Relaxed structures from a DFT study of Mg at the coincidence interface of Cu(111) with Ti-terminated TiN(111)

They can include metastable forms and reference structures, such as a clean host or a free molecule. Learned potentials proposed many of the starting structures, and made any amorphous part.

A periodic cell (Cu83MgN27Ti36), relaxed in r2SCAN with the first 30 atoms held:
147
Lattice="7.5849 4.3791 0 -7.5849 4.3791 0 0 0 24.2582" pbc="T T T"
N 0.834 1.48 19.421
N -1.695 2.94 19.379
N 3.362 2.94 19.379
N -4.223 4.399 19.422
N 0.834 4.399 19.422
N 5.89 4.399 19.422
N -1.695 5.859 19.421
N 3.362 5.859 19.421
N 0.834 7.319 19.379
Ti -2.522 1.507 20.564
Ti 2.535 1.507 20.564
Ti -0.041 2.94 20.564
Ti 5.016 2.94 20.564
Ti -2.522 4.372 20.564
Ti 2.535 4.372 20.564
Ti 0.006 5.886 20.564
Ti 2.488 7.319 20.564
Ti 0.006 8.751 20.564
Cu -0.501 0.865 22.843
Cu -4.088 2.943 22.843
Cu -1.695 2.94 22.771
Cu 0.969 2.943 22.843
Cu 3.362 2.94 22.771
Cu -5.552 5.01 22.843
Cu -0.495 5.01 22.843
Cu 4.561 5.01 22.843
Cu -3.029 5.244 22.843
Cu 2.027 5.244 22.843
Cu -1.56 7.322 22.843
Cu 0.834 7.319 22.771
Cu -2.934 2.186 0.649
Cu -0.419 2.239 0.647
Cu 2.123 2.186 0.646
Cu -6.778 4.389 0.648
Cu -2.947 6.618 0.649
Cu -0.405 6.564 0.649
Cu 2.109 6.617 0.65
Cu -4.221 4.399 0.651
Cu -1.722 4.39 0.65
Cu 0.837 4.397 0.651
Cu 3.336 4.39 0.65
Cu 5.894 4.399 0.651
Cu -1.685 1.479 2.707
Cu 0.839 1.476 2.697
Cu -5.485 3.67 2.708
Cu -2.963 3.665 2.709
Cu -0.429 3.671 2.708
Cu 2.101 3.662 2.708
Cu 4.634 3.675 2.709
Cu -4.212 5.858 2.707
Cu -1.69 5.855 2.706
Cu 0.844 5.851 2.708
Cu 3.367 5.855 2.708
Cu -0.428 8.04 2.708
Cu -0.423 0.746 4.758
Cu -4.222 2.937 4.774
Cu -1.7 2.944 4.755
Cu 0.84 2.935 4.759
Cu 3.382 2.945 4.755
Cu -5.478 5.126 4.757
Cu -2.956 5.129 4.772
Cu -0.423 5.12 4.772
Cu 2.107 5.119 4.773
Cu 4.64 5.131 4.773
Cu -1.682 7.317 4.773
Cu 0.842 7.302 4.755
Cu -2.959 2.219 6.83
Cu -0.444 2.216 6.793
Cu 2.133 2.224 6.792
Cu -6.736 4.369 6.792
Cu -4.225 4.403 6.846
Cu -1.691 4.399 6.828
Cu 0.847 4.378 6.846
Cu 3.391 4.4 6.831
Cu 5.916 4.404 6.846
Cu -2.939 6.59 6.828
Cu -0.418 6.576 6.827
Cu 2.105 6.569 6.831
Cu -1.752 1.487 8.909
Mg 0.85 1.474 8.917
Cu -5.446 3.596 8.909
Cu 4.651 3.638 8.902
Cu -2.929 3.686 8.902
Cu -0.438 3.675 8.9
Cu 2.156 3.722 8.909
Cu -4.186 5.869 8.899
Cu -1.679 5.854 8.895
Cu 0.821 5.859 8.902
Cu 3.377 5.854 8.897
Cu -0.418 8.02 8.899
Cu -0.52 0.841 11.023
Cu -4.057 2.917 10.985
Cu 0.983 2.979 11.027
Cu -5.491 4.982 11.021
Cu -0.474 5.031 10.974
Cu 4.557 4.999 10.98
Cu -2.986 5.227 10.975
Cu 2.054 5.264 10.981
Cu -1.567 7.303 10.979
Cu -1.659 2.94 11.059
Cu 3.37 2.914 11.058
Cu 0.834 7.331 11.058
Ti -2.52 1.507 13.264
Ti 2.535 1.513 13.277
Ti -0.045 2.931 13.278
Ti 5.017 2.937 13.267
Ti -2.521 4.366 13.267
Ti 2.538 4.367 13.265
Ti 0.01 5.885 13.266
Ti 2.488 7.314 13.265
Ti 0.016 8.744 13.277
N -0.847 1.465 14.43
N -3.391 2.937 14.424
N 1.665 2.939 14.431
N -5.899 4.407 14.429
N -0.846 4.407 14.424
N 4.212 4.407 14.423
N -3.373 5.847 14.424
N 1.683 5.846 14.423
N -0.862 7.315 14.426
Ti 0.835 1.478 15.648
Ti -4.221 4.397 15.643
Ti 0.835 4.398 15.643
Ti 5.891 4.397 15.643
Ti -1.693 5.857 15.644
Ti 3.363 5.857 15.642
Ti -1.694 2.938 15.651
Ti 3.364 2.939 15.651
Ti 0.836 7.317 15.651
N -0.009 0.018 16.917
N -2.537 1.478 16.916
N 2.521 1.479 16.917
N -5.065 2.938 16.916
N -0.009 2.939 16.917
N 5.048 2.938 16.916
N -2.537 4.398 16.916
N 2.519 4.398 16.916
N -0.008 5.858 16.916
Ti -0.85 1.475 18.187
Ti -3.385 2.939 18.186
Ti 1.671 2.939 18.187
Ti -5.906 4.402 18.187
Ti -0.85 4.403 18.187
Ti 4.207 4.403 18.186
Ti -3.378 5.854 18.187
Ti 1.678 5.854 18.187
Ti -0.857 7.318 18.187

A periodic cell (Cu83MgN27Ti36), relaxed in r2SCAN with the first 30 atoms held:
147
Lattice="7.5849 4.3791 0 -7.5849 4.3791 0 0 0 24.2582" pbc="T T T"
N 0.834 1.48 19.421
N -1.695 2.94 19.379
N 3.362 2.94 19.379
N -4.223 4.399 19.422
N 0.834 4.399 19.422
N 5.89 4.399 19.422
N -1.695 5.859 19.421
N 3.362 5.859 19.421
N 0.834 7.319 19.379
Ti -2.522 1.507 20.564
Ti 2.535 1.507 20.564
Ti -0.041 2.94 20.564
Ti 5.016 2.94 20.564
Ti -2.522 4.372 20.564
Ti 2.535 4.372 20.564
Ti 0.006 5.886 20.564
Ti 2.488 7.319 20.564
Ti 0.006 8.751 20.564
Cu -0.501 0.865 22.843
Cu -4.088 2.943 22.843
Cu -1.695 2.94 22.771
Cu 0.969 2.943 22.843
Cu 3.362 2.94 22.771
Cu -5.552 5.01 22.843
Cu -0.495 5.01 22.843
Cu 4.561 5.01 22.843
Cu -3.029 5.244 22.843
Cu 2.027 5.244 22.843
Cu -1.56 7.322 22.843
Cu 0.834 7.319 22.771
Cu -2.934 2.174 0.645
Cu -0.419 2.226 0.648
Cu 2.121 2.174 0.646
Cu -6.78 4.377 0.649
Cu -1.723 4.377 0.647
Cu 3.334 4.378 0.649
Cu -0.407 6.552 0.646
Cu -4.221 4.387 0.654
Cu 0.836 4.386 0.651
Cu 5.892 4.386 0.653
Cu -2.949 6.606 0.651
Cu 2.109 6.606 0.65
Cu -1.686 1.455 2.706
Cu 0.836 1.452 2.701
Cu -5.487 3.65 2.713
Cu -2.96 3.641 2.708
Cu -0.43 3.649 2.705
Cu 2.097 3.641 2.708
Cu 4.626 3.649 2.714
Cu -4.22 5.838 2.709
Cu -1.693 5.832 2.701
Cu 0.843 5.834 2.707
Cu 3.37 5.836 2.702
Cu -0.432 8.013 2.707
Cu -0.426 0.701 4.754
Cu -4.216 2.908 4.772
Cu -1.691 2.905 4.758
Cu 0.837 2.903 4.76
Cu 3.361 2.909 4.773
Cu -5.487 5.097 4.772
Cu -2.965 5.1 4.758
Cu -0.425 5.094 4.759
Cu 2.114 5.1 4.756
Cu 4.636 5.097 4.771
Cu -1.693 7.277 4.77
Cu 0.838 7.279 4.769
Cu -0.426 2.134 6.795
Cu -2.944 2.177 6.836
Cu 2.09 2.177 6.838
Cu -6.743 4.342 6.826
Cu 5.899 4.34 6.832
Cu -4.226 4.364 6.836
Cu -1.704 4.365 6.798
Cu 0.866 4.37 6.802
Cu 3.384 4.363 6.83
Cu -2.965 6.544 6.83
Cu -0.428 6.535 6.832
Cu 2.113 6.546 6.827
Cu -1.748 1.393 8.894
Cu 0.875 1.376 8.896
Cu -5.471 3.586 8.905
Cu -2.977 3.635 8.9
Mg -0.402 3.577 8.935
Cu 2.176 3.63 8.908
Cu 4.646 3.587 8.906
Cu -4.24 5.817 8.902
Cu -1.703 5.836 8.895
Cu 3.363 5.801 8.895
Cu 0.827 5.857 8.895
Cu -0.405 8.017 8.901
Cu -0.483 0.834 10.953
Cu -4.109 2.847 10.975
Cu 1.024 2.838 11.031
Cu -5.515 4.944 10.992
Cu -0.508 4.999 11.036
Cu 4.565 4.969 10.988
Cu -3.007 5.169 10.955
Cu 2.011 5.165 10.954
Cu -1.56 7.275 10.979
Cu -1.723 2.89 11.115
Cu 3.403 2.881 11.069
Cu 0.836 7.271 11.069
Ti -2.524 1.502 13.275
Ti 2.534 1.51 13.271
Ti -5.095 2.941 13.267
Ti -0.042 2.945 13.273
Ti 5.019 2.939 13.268
Ti -7.573 4.373 13.259
Ti -2.518 4.373 13.268
Ti 2.54 4.368 13.261
Ti 0.011 5.892 13.284
N -0.846 1.47 14.423
N -3.389 2.94 14.426
N 1.667 2.942 14.428
N -5.903 4.41 14.425
N -0.847 4.411 14.43
N 4.211 4.406 14.427
N 1.687 5.85 14.425
N -3.374 5.851 14.425
N -0.86 7.322 14.427
Ti 0.834 1.481 15.643
Ti -4.221 4.401 15.643
Ti 0.836 4.4 15.645
Ti 5.893 4.4 15.644
Ti -1.693 5.86 15.646
Ti 3.362 5.859 15.644
Ti -1.693 2.941 15.651
Ti 3.364 2.941 15.65
Ti 0.837 7.322 15.651
N -0.009 0.021 16.916
N -2.536 1.48 16.916
N 2.52 1.48 16.916
N -5.065 2.94 16.916
N -0.008 2.94 16.917
N 5.048 2.94 16.917
N -2.537 4.4 16.917
N 2.52 4.399 16.917
N -0.008 5.86 16.917
Ti -0.85 1.476 18.187
Ti -3.385 2.94 18.186
Ti 1.671 2.939 18.186
Ti -5.906 4.403 18.186
Ti -0.85 4.403 18.187
Ti 4.207 4.403 18.187
Ti -3.378 5.855 18.187
Ti 1.679 5.855 18.187
Ti -0.857 7.319 18.187

A periodic cell (Cu83MgN27Ti36), relaxed in r2SCAN with the first 30 atoms held:
147
Lattice="7.5849 4.3791 0 -7.5849 4.3791 0 0 0 24.2582" pbc="T T T"
N 0.834 1.48 19.421
N -1.695 2.94 19.379
N 3.362 2.94 19.379
N -4.223 4.399 19.422
N 0.834 4.399 19.422
N 5.89 4.399 19.422
N -1.695 5.859 19.421
N 3.362 5.859 19.421
N 0.834 7.319 19.379
Ti -2.522 1.507 20.564
Ti 2.535 1.507 20.564
Ti -0.041 2.94 20.564
Ti 5.016 2.94 20.564
Ti -2.522 4.372 20.564
Ti 2.535 4.372 20.564
Ti 0.006 5.886 20.564
Ti 2.488 7.319 20.564
Ti 0.006 8.751 20.564
Cu -0.501 0.865 22.843
Cu -4.088 2.943 22.843
Cu -1.695 2.94 22.771
Cu 0.969 2.943 22.843
Cu 3.362 2.94 22.771
Cu -5.552 5.01 22.843
Cu -0.495 5.01 22.843
Cu 4.561 5.01 22.843
Cu -3.029 5.244 22.843
Cu 2.027 5.244 22.843
Cu -1.56 7.322 22.843
Cu 0.834 7.319 22.771
Cu -2.939 2.191 0.647
Cu -0.424 2.244 0.645
Cu 2.118 2.191 0.645
Cu -6.784 4.394 0.647
Cu -1.729 4.396 0.647
Cu 0.832 4.403 0.649
Cu 3.33 4.396 0.647
Cu -2.953 6.623 0.647
Cu -0.412 6.57 0.648
Cu 2.104 6.623 0.647
Cu -4.226 4.403 0.653
Cu 5.888 4.403 0.651
Cu -1.692 1.489 2.704
Cu 0.829 1.485 2.697
Cu -5.496 3.68 2.708
Cu -2.97 3.672 2.71
Cu -0.439 3.682 2.702
Cu 2.09 3.672 2.703
Cu 4.62 3.682 2.707
Cu -4.225 5.868 2.705
Cu -1.703 5.866 2.701
Cu 0.834 5.865 2.703
Cu 3.358 5.867 2.701
Cu -0.44 8.049 2.709
Cu -0.435 0.758 4.758
Cu -4.233 2.951 4.773
Cu -1.702 2.955 4.757
Cu 0.826 2.95 4.751
Cu 3.357 2.954 4.758
Cu -5.493 5.138 4.76
Cu -2.974 5.144 4.763
Cu -0.44 5.142 4.758
Cu 2.094 5.141 4.757
Cu 4.628 5.146 4.758
Cu -1.704 7.329 4.771
Cu 0.825 7.321 4.761
Cu -2.962 2.236 6.825
Cu -0.441 2.222 6.801
Cu 2.09 2.228 6.804
Cu -6.754 4.394 6.802
Cu -4.238 4.417 6.843
Cu -1.715 4.425 6.803
Cu 0.825 4.416 6.805
Cu 3.378 4.427 6.798
Cu 5.891 4.417 6.832
Cu -2.978 6.605 6.831
Cu -0.443 6.6 6.831
Cu 2.086 6.591 6.829
Cu 0.817 1.456 8.822
Cu -0.464 3.68 8.827
Cu 2.142 3.734 8.818
Cu -1.716 1.518 8.894
Cu -5.496 3.639 8.894
Cu -2.954 3.716 8.895
Cu 4.633 3.671 8.887
Cu -4.283 5.897 8.913
Cu -1.725 5.881 8.884
Cu 0.793 5.863 8.908
Cu 3.368 5.887 8.879
Cu -0.419 8.069 8.891
Mg 0.95 2.965 10.875
Cu -0.525 0.831 10.966
Cu -4.092 2.965 10.966
Cu -5.554 4.982 10.969
Cu -0.557 5.074 10.958
Cu 4.556 5.06 10.955
Cu -3.046 5.25 10.976
Cu 2.074 5.314 10.973
Cu -1.593 7.336 10.961
Cu -1.71 2.952 11.069
Cu 3.415 2.973 11.06
Cu 0.801 7.323 11.063
Ti -2.516 1.503 13.259
Ti 2.54 1.506 13.27
Ti -0.05 2.932 13.341
Ti 5.024 2.932 13.265
Ti -7.57 4.373 13.264
Ti -2.515 4.368 13.261
Ti 2.537 4.366 13.271
Ti 0.015 5.876 13.262
Ti 2.492 7.312 13.259
N -0.849 1.459 14.438
N -3.388 2.935 14.42
N 1.671 2.935 14.441
N -5.899 4.404 14.422
N -0.848 4.411 14.437
N 4.215 4.404 14.42
N -3.37 5.846 14.423
N 1.685 5.847 14.425
N -0.856 7.314 14.421
Ti 3.363 2.937 15.649
Ti -4.219 4.396 15.64
Ti 5.894 4.398 15.644
Ti -1.691 5.854 15.645
Ti 3.365 5.856 15.64
Ti 0.838 7.316 15.647
Ti 0.84 1.474 15.654
Ti -1.698 2.936 15.659
Ti 0.84 4.399 15.653
N -0.008 0.016 16.918
N -2.537 1.476 16.917
N 2.523 1.477 16.917
N -5.064 2.937 16.915
N -0.009 2.937 16.922
N 5.048 2.937 16.916
N -2.537 4.399 16.918
N 2.523 4.398 16.918
N -0.007 5.859 16.918
Ti -0.85 1.474 18.189
Ti -3.385 2.938 18.185
Ti 1.673 2.938 18.189
Ti -5.906 4.402 18.187
Ti -0.849 4.403 18.189
Ti 4.207 4.403 18.186
Ti -3.378 5.853 18.187
Ti 1.679 5.854 18.187
Ti -0.856 7.318 18.186

A periodic cell (Cu83MgN27Ti36), relaxed in r2SCAN with the first 30 atoms held:
147
Lattice="7.5849 4.3791 0 -7.5849 4.3791 0 0 0 24.2582" pbc="T T T"
N 0.834 1.48 19.421
N -1.695 2.94 19.379
N 3.362 2.94 19.379
N -4.223 4.399 19.422
N 0.834 4.399 19.422
N 5.89 4.399 19.422
N -1.695 5.859 19.421
N 3.362 5.859 19.421
N 0.834 7.319 19.379
Ti -2.522 1.507 20.564
Ti 2.535 1.507 20.564
Ti -0.041 2.94 20.564
Ti 5.016 2.94 20.564
Ti -2.522 4.372 20.564
Ti 2.535 4.372 20.564
Ti 0.006 5.886 20.564
Ti 2.488 7.319 20.564
Ti 0.006 8.751 20.564
Cu -0.501 0.865 22.843
Cu -4.088 2.943 22.843
Cu -1.695 2.94 22.771
Cu 0.969 2.943 22.843
Cu 3.362 2.94 22.771
Cu -5.552 5.01 22.843
Cu -0.495 5.01 22.843
Cu 4.561 5.01 22.843
Cu -3.029 5.244 22.843
Cu 2.027 5.244 22.843
Cu -1.56 7.322 22.843
Cu 0.834 7.319 22.771
Cu -2.932 2.186 0.644
Cu -0.418 2.239 0.644
Cu 2.124 2.186 0.646
Cu -6.778 4.39 0.647
Cu -1.721 4.39 0.645
Cu 3.336 4.39 0.647
Cu 5.894 4.397 0.65
Cu -2.946 6.618 0.647
Cu -0.403 6.565 0.646
Cu 2.111 6.618 0.647
Cu -4.219 4.399 0.65
Cu 0.839 4.398 0.65
Cu -1.682 1.476 2.701
Cu 0.839 1.477 2.696
Cu -5.483 3.673 2.706
Cu -2.956 3.663 2.701
Cu -0.424 3.672 2.701
Cu 2.103 3.663 2.707
Cu 4.631 3.669 2.707
Cu -4.212 5.858 2.707
Cu -1.687 5.853 2.696
Cu 0.848 5.857 2.706
Cu 3.371 5.857 2.696
Cu -0.428 8.039 2.706
Cu -1.684 2.937 4.747
Cu -0.421 0.743 4.756
Cu -4.215 2.939 4.757
Cu 0.846 2.938 4.757
Cu 3.373 2.937 4.77
Cu -5.483 5.132 4.759
Cu -2.95 5.126 4.756
Cu -0.415 5.127 4.755
Cu 2.118 5.13 4.759
Cu 4.639 5.124 4.756
Cu -1.685 7.305 4.76
Cu 0.844 7.316 4.765
Cu -2.945 2.21 6.797
Cu -0.416 2.202 6.797
Cu 2.106 2.217 6.829
Cu -6.739 4.398 6.825
Cu -4.225 4.408 6.807
Cu -1.674 4.397 6.797
Cu 0.87 4.405 6.806
Cu 3.391 4.399 6.83
Cu 5.906 4.373 6.806
Cu -2.947 6.573 6.83
Cu -0.414 6.581 6.824
Cu 2.118 6.588 6.824
Cu -1.697 1.444 8.817
Cu -2.957 3.701 8.818
Cu -0.372 3.661 8.816
Cu 0.837 1.486 8.89
Cu -5.476 3.648 8.885
Cu 4.655 3.62 8.895
Cu 2.149 3.694 8.897
Cu -1.674 5.834 8.891
Cu -4.245 5.869 8.895
Cu 0.844 5.87 8.884
Cu 3.401 5.865 8.891
Cu -0.395 8.045 8.886
Cu -0.453 0.794 10.946
Mg -1.675 2.936 10.926
Cu -0.416 5.057 10.945
Cu 1.005 2.934 10.979
Cu -4.137 2.953 10.953
Cu -5.534 5.026 10.961
Cu 4.579 4.99 10.971
Cu 2.079 5.24 10.962
Cu -3.008 5.257 10.972
Cu -1.552 7.296 10.968
Cu 3.382 2.935 11.058
Cu 0.854 7.315 11.066
Ti -2.527 1.496 13.291
Ti 2.537 1.507 13.261
Ti -0.026 2.936 13.294
Ti 5.017 2.936 13.263
Ti -2.526 4.377 13.291
Ti 2.536 4.366 13.262
Ti 0.003 5.882 13.263
Ti 2.495 7.313 13.264
Ti 0.007 8.751 13.263
N -0.847 1.468 14.432
N -3.39 2.937 14.434
N 1.67 2.937 14.431
N -5.902 4.405 14.42
N -0.846 4.406 14.432
N 4.209 4.403 14.429
N 1.681 5.848 14.42
N -3.376 5.85 14.429
N -0.861 7.317 14.422
Ti 0.836 1.476 15.647
Ti -4.225 4.398 15.646
Ti 0.836 4.4 15.646
Ti 5.893 4.396 15.646
Ti -1.693 5.859 15.647
Ti 3.36 5.857 15.647
Ti 0.835 7.317 15.646
Ti -1.693 2.938 15.662
Ti 3.363 2.938 15.652
N -0.009 0.018 16.916
N -2.538 1.477 16.919
N 2.52 1.479 16.918
N -5.067 2.938 16.916
N -0.007 2.938 16.919
N 5.048 2.938 16.918
N -2.538 4.399 16.919
N 2.519 4.398 16.918
N -0.008 5.859 16.916
Ti -0.85 1.474 18.188
Ti -3.386 2.939 18.188
Ti 1.671 2.939 18.187
Ti -5.906 4.402 18.187
Ti -0.85 4.403 18.188
Ti 4.207 4.403 18.187
Ti -3.378 5.854 18.188
Ti 1.678 5.854 18.187
Ti -0.857 7.318 18.187

A periodic cell (Cu84MgN27Ti36), relaxed in r2SCAN with the first 30 atoms held:
148
Lattice="7.5849 4.3791 0 -7.5849 4.3791 0 0 0 24.2582" pbc="T T T"
N 0.834 1.48 19.421
N -1.695 2.94 19.379
N 3.362 2.94 19.379
N -4.223 4.399 19.422
N 0.834 4.399 19.422
N 5.89 4.399 19.422
N -1.695 5.859 19.421
N 3.362 5.859 19.421
N 0.834 7.319 19.379
Ti -2.522 1.507 20.564
Ti 2.535 1.507 20.564
Ti -0.041 2.94 20.564
Ti 5.016 2.94 20.564
Ti -2.522 4.372 20.564
Ti 2.535 4.372 20.564
Ti 0.006 5.886 20.564
Ti 2.488 7.319 20.564
Ti 0.006 8.751 20.564
Cu -0.501 0.865 22.843
Cu -4.088 2.943 22.843
Cu -1.695 2.94 22.771
Cu 0.969 2.943 22.843
Cu 3.362 2.94 22.771
Cu -5.552 5.01 22.843
Cu -0.495 5.01 22.843
Cu 4.561 5.01 22.843
Cu -3.029 5.244 22.843
Cu 2.027 5.244 22.843
Cu -1.56 7.322 22.843
Cu 0.834 7.319 22.771
Cu -2.933 2.186 0.634
Cu -0.418 2.241 0.63
Cu 2.128 2.186 0.629
Cu -6.777 4.388 0.63
Cu -4.219 4.399 0.635
Cu -1.723 4.391 0.635
Cu 0.839 4.396 0.635
Cu 3.338 4.391 0.635
Cu 5.897 4.399 0.635
Cu -2.942 6.62 0.634
Cu -0.402 6.562 0.634
Cu 2.113 6.616 0.635
Cu -1.682 1.48 2.677
Cu 0.843 1.476 2.662
Cu -5.48 3.668 2.677
Cu -2.963 3.666 2.682
Cu -0.427 3.672 2.677
Cu 2.106 3.663 2.677
Cu 4.642 3.678 2.681
Cu 0.849 5.846 2.681
Cu -4.206 5.86 2.676
Cu -1.686 5.856 2.682
Cu 3.371 5.855 2.684
Cu -0.423 8.038 2.677
Cu -0.419 0.745 4.707
Cu -4.216 2.936 4.74
Cu -1.703 2.944 4.708
Cu 0.846 2.938 4.707
Cu 3.392 2.952 4.706
Cu -5.471 5.125 4.706
Cu -2.953 5.134 4.736
Cu -0.42 5.116 4.735
Cu 2.114 5.12 4.74
Cu 4.644 5.131 4.74
Cu -1.672 7.317 4.736
Cu 0.851 7.294 4.707
Cu -0.458 2.234 6.705
Cu 2.163 2.235 6.703
Cu -6.732 4.343 6.704
Cu -2.95 2.203 6.797
Cu -4.22 4.395 6.796
Cu -1.685 4.39 6.774
Cu 0.862 4.384 6.796
Cu 3.383 4.407 6.798
Cu 5.916 4.411 6.798
Cu -2.942 6.598 6.775
Cu -0.401 6.583 6.774
Cu 2.126 6.58 6.797
Cu 0.858 1.476 8.513
Cu -1.673 5.857 8.744
Cu -2.934 3.649 8.821
Cu 4.634 3.67 8.828
Cu 0.867 5.867 8.82
Cu -1.668 1.53 8.9
Cu -5.513 3.642 8.902
Cu 2.164 3.636 8.902
Cu -0.347 3.66 8.853
Cu -4.235 5.804 8.853
Cu 3.384 5.853 8.881
Cu -0.436 8.101 8.857
Cu -2.739 5.004 10.822
Cu -0.403 5.352 10.818
Cu -1.875 7.2 10.832
Mg 0.845 1.468 10.865
Cu -3.353 2.537 11.03
Cu 3.865 4.573 11.036
Cu 2.027 6.058 11.031
Cu 3.27 2.376 11.093
Cu -1.15 3.115 11.088
Cu 0.431 7.682 11.096
Cu 1.302 3.822 11.174
Cu -4.917 4.285 11.176
Cu 6.159 5.068 11.175
Ti -2.546 4.372 13.25
Ti 0.016 5.859 13.25
Ti 0.002 0.025 13.318
Ti -2.537 1.486 13.297
Ti 2.508 1.481 13.319
Ti -5.072 2.929 13.297
Ti -0.004 2.922 13.318
Ti 5.034 2.956 13.253
Ti 2.531 4.392 13.299
N -3.382 2.941 14.445
N -0.851 4.401 14.416
N 4.212 4.397 14.446
N -3.375 5.854 14.418
N 1.675 5.851 14.444
N -0.855 7.313 14.418
N -0.853 1.478 14.465
N 1.68 2.938 14.466
N -5.907 4.393 14.465
Ti -1.693 5.856 15.636
Ti 0.835 1.478 15.683
Ti -1.696 2.946 15.662
Ti 3.371 2.936 15.664
Ti -4.215 4.396 15.656
Ti 0.833 4.403 15.656
Ti 5.888 4.393 15.657
Ti 3.363 5.857 15.66
Ti 0.83 7.31 15.663
N -0.01 0.015 16.929
N -2.536 1.479 16.925
N 2.523 1.479 16.929
N -5.066 2.938 16.925
N -0.011 2.94 16.929
N 5.05 2.934 16.922
N -2.535 4.401 16.922
N 2.519 4.397 16.925
N -0.013 5.857 16.922
Ti -0.851 1.474 18.195
Ti -3.385 2.939 18.192
Ti 1.671 2.94 18.194
Ti -5.905 4.402 18.194
Ti -0.85 4.404 18.189
Ti 4.207 4.402 18.192
Ti -3.377 5.853 18.19
Ti 1.678 5.854 18.192
Ti -0.858 7.317 18.189

A periodic cell (Cu84MgN27Ti36), relaxed in r2SCAN with the first 30 atoms held:
148
Lattice="7.5849 4.3791 0 -7.5849 4.3791 0 0 0 24.2582" pbc="T T T"
N 0.834 1.48 19.421
N -1.695 2.94 19.379
N 3.362 2.94 19.379
N -4.223 4.399 19.422
N 0.834 4.399 19.422
N 5.89 4.399 19.422
N -1.695 5.859 19.421
N 3.362 5.859 19.421
N 0.834 7.319 19.379
Ti -2.522 1.507 20.564
Ti 2.535 1.507 20.564
Ti -0.041 2.94 20.564
Ti 5.016 2.94 20.564
Ti -2.522 4.372 20.564
Ti 2.535 4.372 20.564
Ti 0.006 5.886 20.564
Ti 2.488 7.319 20.564
Ti 0.006 8.751 20.564
Cu -0.501 0.865 22.843
Cu -4.088 2.943 22.843
Cu -1.695 2.94 22.771
Cu 0.969 2.943 22.843
Cu 3.362 2.94 22.771
Cu -5.552 5.01 22.843
Cu -0.495 5.01 22.843
Cu 4.561 5.01 22.843
Cu -3.029 5.244 22.843
Cu 2.027 5.244 22.843
Cu -1.56 7.322 22.843
Cu 0.834 7.319 22.771
Cu -2.927 2.189 0.634
Cu -0.411 2.243 0.631
Cu 2.133 2.189 0.633
Cu -6.773 4.392 0.632
Cu -4.214 4.402 0.639
Cu -1.718 4.392 0.637
Cu 0.844 4.4 0.635
Cu 3.341 4.395 0.636
Cu 5.9 4.402 0.637
Cu -2.939 6.623 0.635
Cu -0.399 6.566 0.634
Cu 2.116 6.622 0.635
Cu -1.671 1.487 2.677
Cu 0.855 1.482 2.669
Cu -5.474 3.678 2.683
Cu -2.951 3.669 2.689
Cu -0.416 3.676 2.679
Cu 2.115 3.67 2.679
Cu 4.644 3.68 2.682
Cu -4.197 5.864 2.684
Cu -1.68 5.859 2.682
Cu 0.854 5.856 2.679
Cu 3.378 5.865 2.68
Cu -0.417 8.045 2.679
Cu -0.402 0.758 4.71
Cu -4.209 2.948 4.745
Cu 0.866 2.948 4.714
Cu -1.677 2.952 4.721
Cu 3.395 2.952 4.722
Cu -5.453 5.137 4.724
Cu -2.936 5.133 4.747
Cu -0.409 5.124 4.732
Cu 2.121 5.135 4.732
Cu 4.654 5.143 4.723
Cu -1.666 7.321 4.728
Cu 0.856 7.308 4.714
Cu -0.396 2.244 6.732
Cu -6.708 4.364 6.718
Cu -2.925 2.237 6.774
Cu 2.146 2.233 6.757
Cu -4.193 4.409 6.821
Cu -1.658 4.404 6.803
Cu 0.867 4.405 6.793
Cu 3.395 4.423 6.763
Cu 5.934 4.414 6.755
Cu -2.928 6.601 6.778
Cu -0.395 6.57 6.774
Cu 2.123 6.589 6.803
Cu 0.842 1.397 8.653
Cu -1.611 1.532 8.764
Cu 2.136 3.725 8.846
Cu 4.637 3.716 8.778
Cu -1.687 5.897 8.823
Cu 3.445 5.91 8.813
Cu -0.39 8.003 8.771
Cu -5.434 3.636 8.89
Cu -2.868 3.736 8.878
Cu -0.35 3.69 8.907
Cu 0.883 5.845 8.894
Cu -4.241 5.903 8.856
Cu -0.404 0.53 10.811
Cu 4.841 5.315 10.804
Cu -1.883 7.412 10.839
Mg 1.401 2.175 10.866
Cu -1.154 2.754 11.05
Cu 3.344 3.587 11.04
Cu 0.382 6.954 11.024
Cu 0.839 4.462 11.108
Cu -1.378 5.085 11.079
Cu 2.553 5.984 11.073
Cu -3.426 3.293 11.15
Cu -5.599 4.245 11.201
Cu -3.633 5.681 11.175
Ti -2.541 1.501 13.247
Ti 0.017 0.01 13.251
Ti 2.526 1.477 13.341
Ti -5.072 2.931 13.313
Ti 5.027 2.918 13.257
Ti -0.006 2.954 13.304
Ti -2.532 4.391 13.307
Ti 2.5 4.393 13.285
Ti -0.007 5.847 13.282
N -0.851 1.471 14.415
N 4.206 4.402 14.412
N -0.858 7.316 14.415
N -3.38 2.931 14.45
N 1.676 2.942 14.46
N -5.914 4.393 14.461
N -0.848 4.395 14.454
N -3.375 5.855 14.458
N 1.669 5.853 14.452
Ti 5.89 4.398 15.629
Ti 0.83 1.475 15.661
Ti -1.696 2.929 15.66
Ti 3.367 2.942 15.663
Ti -4.221 4.394 15.668
Ti 0.835 4.396 15.666
Ti -1.697 5.859 15.657
Ti 3.367 5.854 15.653
Ti 0.826 7.319 15.661
N -0.015 0.018 16.921
N -2.536 1.474 16.919
N 2.519 1.48 16.927
N -5.068 2.934 16.925
N -0.012 2.937 16.928
N 5.05 2.942 16.92
N -2.535 4.397 16.927
N 2.52 4.398 16.927
N -0.01 5.859 16.927
Ti -0.851 1.473 18.189
Ti -3.385 2.938 18.191
Ti 1.671 2.938 18.194
Ti -5.908 4.402 18.192
Ti -0.85 4.402 18.193
Ti 4.208 4.403 18.188
Ti -3.378 5.854 18.193
Ti 1.678 5.854 18.193
Ti -0.858 7.319 18.189
